Relaxed structures from a DFT study of interstitial O in amorphous In-Ga-Zn oxide (In:Ga:Zn = 10:1:1)

They can include metastable forms and reference structures, such as a clean host or a free molecule. Learned potentials proposed many of the starting structures, and made any amorphous part.

A periodic cell (Ga6In60O106Zn6, charge -2), relaxed in HSE06:
178
Lattice="13.3438 0 0 0 13.3438 0 0 0 13.3438" pbc="T T T"
O 3.283 1.762 0.144
O 5.974 0.99 0.174
In 8.315 7.01 0.16
In 11.924 1.511 0.331
O 6.352 9.335 0.342
O 0.398 2.593 0.392
O 4.177 6.018 0.373
O 9.213 8.979 0.514
Ga 11.085 9.303 0.501
In 3.383 3.942 0.64
O 6.907 5.539 0.554
O 4.065 11.879 0.627
O 8.119 12.194 0.666
O 1.218 10.702 0.83
O 11.465 11.121 0.841
O 12.799 5.121 1.103
In 6.617 3.005 1.156
O 10.707 2.908 1.297
Ga 1.734 8.974 1.294
O 3.524 8.903 1.649
In 5.046 10.347 1.642
In 9.956 12.492 1.688
In 4.759 0.216 1.757
In 11.118 6.049 1.76
O 11.626 8.127 1.788
Zn 0.32 3.637 1.982
O 11.97 0.153 2.142
O 5.011 3.876 2.121
In 5.297 5.943 2.076
In 13.213 11.713 2.08
O 9.071 6.837 2.261
O 2.171 4.285 2.475
O 6.278 1.414 2.824
O 5.981 11.989 2.792
O 3.218 0.963 2.933
In 9.231 8.814 2.859
O 9.44 10.854 2.934
O 9.182 0.554 3.018
O 7.916 3.603 3.006
O 1.32 8.233 2.988
In 9.748 2.566 3.051
O 10.493 4.755 3.403
In 1.676 6.129 3.439
O 3.793 6.595 3.55
O 12.551 10.386 3.547
O 6.643 6.271 3.575
O 5.486 9.109 3.615
O 3.542 11.001 3.552
O 0.203 2.728 3.685
O 12.96 6.109 3.754
In 12.649 8.283 3.816
In 3.31 8.859 3.782
O 0.703 12.684 3.783
In 7.433 13.219 3.818
In 8.552 5.465 3.9
In 2.512 2.721 3.976
In 12.481 0.794 4.183
In 6.339 2.878 4.341
In 2.78 12.82 4.34
O 10.646 8.46 4.419
In 12.201 4.2 4.518
Ga 6.419 7.822 4.521
Zn 10.582 10.793 4.455
O 11.016 2.317 4.719
O 8.017 8.676 4.672
In 5.473 10.968 4.655
O 4.474 3.502 4.811
O 11.531 12.336 5.233
In 0.015 11.164 5.413
O 7.143 1.239 5.547
In 3.937 5.557 5.461
O 2.044 6.556 5.542
O 7.214 11.906 5.453
O 2.644 1.304 5.574
O 2.2 4.01 5.717
O 0.086 9.02 5.734
O 4.454 12.497 5.686
O 7.483 3.962 5.818
O 8.896 6.306 5.804
O 3.144 9.335 5.771
Ga 9.444 8.225 5.872
O 5.63 7.043 5.991
O 13.023 1.141 6.23
O 9.66 10.276 6.204
O 1.752 12.026 6.195
O 12.366 4.675 6.484
Zn 0.959 5.193 6.724
O 5.555 10.162 6.682
In 3.707 2.825 6.778
In 8.365 2.253 6.925
In 1.864 8.179 6.873
In 6.918 5.586 6.993
In 5.89 13.274 6.985
In 1.402 0.578 7.097
In 11.411 2.005 7.054
In 7.749 10.602 7.118
In 3.458 11.032 7.054
O 9.844 0.612 7.214
In 10.619 12.007 7.188
O 4.732 4.75 7.252
In 10.496 5.546 7.335
O 10.547 7.682 7.267
O 10.045 3.457 7.514
In 12.247 8.743 7.488
O 12.451 10.945 7.452
O 5.323 1.825 7.634
O 0.268 7.174 7.78
In 5.425 8.417 7.775
O 7.636 8.665 7.884
O 3.467 7.635 8.214
O 2.504 1.906 8.323
O 1.977 9.972 8.281
O 7.008 12.115 8.39
O 4.281 12.437 8.421
O 1.895 5.054 8.535
O 8.543 5.599 8.489
O 6.091 6.62 8.716
O 7.721 2.621 8.847
O 9.619 11.061 8.812
In 4.034 5.797 9.044
O 1.165 12.906 8.985
O 12.13 1.829 9.098
O 11.548 5.486 9.179
In 0.317 10.958 9.276
In 5.694 2.744 9.485
In 7.903 7.394 9.549
In 0.284 6.076 9.555
O 12.419 9.158 9.572
O 4.91 9.55 9.588
Ga 8.299 4.163 9.654
In 3.112 0.239 9.773
In 2.064 3.344 9.834
In 2.904 9.027 9.949
In 11.543 3.555 10.005
O 4.022 3.937 9.972
In 5.607 11.637 10.032
Zn 8.534 12.096 9.975
In 10.514 9.727 10.255
O 12.128 12.098 10.284
In 13.19 0.574 10.357
O 0.24 4.075 10.47
O 6.713 4.33 10.531
O 9.678 7.849 10.466
O 4.776 1.278 10.626
O 1.667 7.406 10.567
O 9.69 4.321 10.809
O 1.708 1.494 10.902
Zn 10.743 6.325 10.958
O 4.448 6.698 11.036
O 7.363 13.14 10.964
O 1.32 10.254 11.07
O 6.885 10.32 11.117
O 3.745 12.041 11.051
O 12.611 6.45 11.506
O 7.157 7.246 11.648
In 0.12 8.477 11.608
O 9.621 11.077 11.595
In 5.593 8.732 11.669
O 11.634 3.07 12.074
In 5.79 5.409 12.051
O 3.581 9.091 12.074
O 11.736 9.436 12.161
In 11.452 11.994 12.23
Ga 4.749 1.745 12.36
In 2.784 6.829 12.38
O 13.138 0.141 12.49
In 13.327 4.551 12.539
O 2.069 4.795 12.552
In 2.762 11.015 12.561
In 7.992 0.5 12.756
Zn 1.532 1.351 12.847
O 5.184 3.503 12.767
In 9.808 3.751 12.897
In 7.968 10.498 12.88
O 10.286 0.248 13.082
O 8.179 2.547 13.212
O 10.041 5.828 13.172
O 1.202 7.856 13.328
